Relaxed surfaces of YNi2P2 (P4/nmm)

Miller indices refer to the conventional cell with roughly a = 3.9 Å, c = 9.0 Å. A slab's termination, or an adsorbate's site, needn't be the most stable one. Unless it was free, the lattice is the bulk crystal's, which may come from another functional.

A (112) slab with C added as an adsorbate (1 C, 12 Ni, 12 P and 6 Y atoms), relaxed in RPBE with the first 18 atoms held:
31
Lattice="5.6793 0 0 0 10.7648 0 0 0 21.4056" pbc="T T F"
P 1.676 2.412 6.631
P 4.003 2.412 6.631
Ni 0 3.878 6.617
P 0 9.5 6.673
Y 2.84 5.054 7.169
Y 2.84 10.49 7.201
Ni 1.273 7.766 7.345
Ni 4.406 7.766 7.345
Ni 0 0.865 7.604
P 0 5.885 7.586
Ni 2.84 2.507 8.684
P 2.84 8.059 8.923
Y 0 3.456 9.328
P 1.399 0.888 9.453
P 4.28 0.888 9.453
Ni 1.396 6.27 9.453
Ni 4.283 6.27 9.453
Y 0 9.085 9.577
P 2.84 4.463 9.954
Ni 2.84 10.05 10.217
Ni 0 1.094 11.289
P 0 6.677 11.395
Ni 1.264 4.768 11.548
Ni 4.415 4.768 11.548
Y 2.84 2.109 11.668
C 0 3.029 11.84
Y 2.84 7.53 11.752
P 1.653 10.213 12.246
P 4.027 10.213 12.246
Ni 0 8.711 12.308
P 0 3.992 13.293

A (112) slab with C added as an adsorbate (1 C, 12 Ni, 12 P and 6 Y atoms), relaxed in RPBE with the first 18 atoms held:
31
Lattice="5.6793 0 0 0 10.7648 0 0 0 21.4056" pbc="T T F"
P 1.676 2.412 6.631
P 4.003 2.412 6.631
Ni 0 3.878 6.617
P 0 9.5 6.673
Y 2.84 5.054 7.169
Y 2.84 10.49 7.201
Ni 1.273 7.766 7.345
Ni 4.406 7.766 7.345
Ni 0 0.865 7.604
P 0 5.885 7.586
Ni 2.84 2.507 8.684
P 2.84 8.059 8.923
Y 0 3.456 9.328
P 1.399 0.888 9.453
P 4.28 0.888 9.453
Ni 1.396 6.27 9.453
Ni 4.283 6.27 9.453
Y 0 9.085 9.577
P 2.792 4.487 9.979
Ni 2.848 10.035 10.202
Ni 0.098 0.964 11.287
P 0.037 6.68 11.334
Ni 1.113 4.637 11.578
Ni 4.281 4.941 11.558
Y 2.844 2.024 11.716
Y 2.843 7.514 11.737
C 0.596 2.779 12.019
Ni 0.009 8.675 12.303
P 1.704 10.115 12.277
P 4.037 10.153 12.262
P 5.094 3.549 13.027

A (112) slab with C added as an adsorbate (1 C, 12 Ni, 12 P and 6 Y atoms), relaxed in RPBE with the first 18 atoms held:
31
Lattice="5.6793 0 0 0 10.7648 0 0 0 21.4056" pbc="T T F"
P 1.676 2.412 6.631
P 4.003 2.412 6.631
Ni 0 3.878 6.617
P 0 9.5 6.673
Y 2.84 5.054 7.169
Y 2.84 10.49 7.201
Ni 1.273 7.766 7.345
Ni 4.406 7.766 7.345
Ni 0 0.865 7.604
P 0 5.885 7.586
Ni 2.84 2.507 8.684
P 2.84 8.059 8.923
Y 0 3.456 9.328
P 1.399 0.888 9.453
P 4.28 0.888 9.453
Ni 1.396 6.27 9.453
Ni 4.283 6.27 9.453
Y 0 9.085 9.577
P 2.84 4.474 9.979
Ni 2.84 10.005 9.992
P 0 6.583 11.309
Ni 0 0.887 11.359
Ni 1.29 4.734 11.563
Ni 4.39 4.734 11.563
Y 2.84 1.947 11.704
Y 2.84 7.61 11.748
C 2.84 10.117 11.917
P 0 3.036 12.249
Ni 0 8.375 12.527
P 1.258 10.162 12.652
P 4.422 10.162 12.652

A (112) slab (12 Ni, 12 P and 6 Y atoms), relaxed in RPBE with the first 18 atoms held:
30
Lattice="5.6793 0 0 0 10.7648 0 0 0 21.4056" pbc="T T F"
P 1.676 2.412 6.631
P 4.003 2.412 6.631
Ni 0 3.878 6.617
P 0 9.5 6.673
Y 2.84 5.054 7.169
Y 2.84 10.49 7.201
Ni 1.273 7.766 7.345
Ni 4.406 7.766 7.345
Ni 0 0.865 7.604
P 0 5.885 7.586
Ni 2.84 2.507 8.684
P 2.84 8.059 8.923
Y 0 3.456 9.328
P 1.399 0.888 9.453
P 4.28 0.888 9.453
Ni 1.396 6.27 9.453
Ni 4.283 6.27 9.453
Y 0 9.085 9.577
P 2.838 4.481 9.982
Ni 2.839 10.033 10.22
Ni 0 0.905 11.305
P 5.678 6.655 11.318
Ni 1.268 4.771 11.56
Ni 4.407 4.772 11.559
Y 2.839 2.049 11.707
Y 2.839 7.483 11.736
P 5.676 3.036 12.243
Ni 5.678 8.662 12.288
P 1.676 10.124 12.278
P 4.001 10.124 12.279
